Relaxed structures: In0.5Al0.0625Ga0.4375As/Al0.3125Ga0.6875As0.625Sb0.375 on InP(001)

Each layer is strained to the substrate's lattice, and an alloy is one quasirandom cell.

A superlattice of the two layers (Al10As39Ga24In14Sb9), relaxed in r2SCAN:
96
Lattice="8.3226 0 0 0 8.3226 0 0 0 34.89" pbc="T T T"
Ga 4.138 4.201 0.64
In 0.021 4.257 0.729
In 0.031 8.238 0.826
In 4.139 8.299 0.761
As 6.112 4.182 2.102
As 2.209 4.263 2.19
As 6.229 8.315 2.298
As 2.104 8.216 2.387
In 2.118 2.133 3.744
In 6.196 2.144 3.745
Ga 2.142 6.185 3.744
In 6.185 6.189 3.772
As 0.112 6.124 5.136
As 8.32 2.197 5.255
As 4.048 6.228 5.287
As 4.155 2.083 5.373
Ga 0.039 4.197 6.645
In 0.032 8.288 6.641
Ga 4.129 4.182 6.671
Ga 4.119 8.293 6.675
As 6.247 4.269 7.952
As 2.082 4.162 8.059
As 6.135 8.219 8.062
As 2.179 0.006 8.169
Al 6.208 6.203 9.446
Ga 2.118 2.125 9.474
In 6.205 2.122 9.465
Ga 2.115 6.205 9.459
As 8.32 6.228 10.728
As 0.109 2.091 10.846
As 4.161 6.121 10.855
As 4.05 2.201 10.978
In 0.049 8.282 12.33
In 4.12 8.282 12.346
In 0.035 4.199 12.375
Ga 4.113 4.206 12.409
As 6.253 0.01 13.817
As 6.149 4.16 13.792
As 2.161 4.273 13.926
As 2.077 8.208 13.954
In 2.098 2.074 15.381
In 6.221 2.079 15.38
Ga 2.087 6.248 15.406
In 6.251 6.25 15.356
As 4.085 6.282 16.835
As 0 2.051 16.937
As 0.09 6.259 16.862
As 4.158 2.049 16.971
Ga 0.018 4.171 18.186
Ga 4.147 4.214 18.162
Al 0.018 8.303 18.313
Ga 4.145 8.274 18.315
Sb 2.096 4.168 19.733
Sb 6.231 4.195 19.698
As 2.088 8.294 19.717
As 6.237 8.278 19.682
Al 6.141 1.966 21.102
Al 2.188 1.959 21.152
Ga 2.083 6.327 21.21
Al 6.239 6.347 21.214
As 4.177 2.045 22.58
Sb 8.314 2.057 22.594
As -0.001 6.283 22.577
As 4.162 6.275 22.571
Ga 4.164 4.174 23.922
Ga 0 4.276 24.01
Al 4.162 8.311 23.959
Ga 0.001 8.222 24.061
As 2.109 4.198 25.342
As 6.215 4.199 25.345
As 2.112 8.291 25.338
As 6.211 8.286 25.338
Ga 2.081 2.067 26.649
Ga 6.241 2.065 26.647
Ga 2.173 6.263 26.755
Ga 6.149 6.262 26.754
Sb -0.001 2.027 28.218
Sb 4.161 2.059 28.203
As 4.164 6.287 28.194
Sb 8.32 6.281 28.234
Ga 4.166 4.284 29.57
Ga 8.314 4.15 29.693
Ga 4.161 8.221 29.733
Al 8.317 8.316 29.913
Sb 2.123 4.176 31.162
Sb 6.196 4.179 31.186
As 2.143 8.279 31.199
As 6.175 8.288 31.216
Al 2.237 1.974 32.603
Al 6.081 1.979 32.635
Ga 2.101 6.305 32.685
Al 6.218 6.327 32.709
Sb 0.015 2.042 33.987
As 0.002 6.294 33.995
As 4.139 2.129 34.134
As 4.154 6.201 34.08
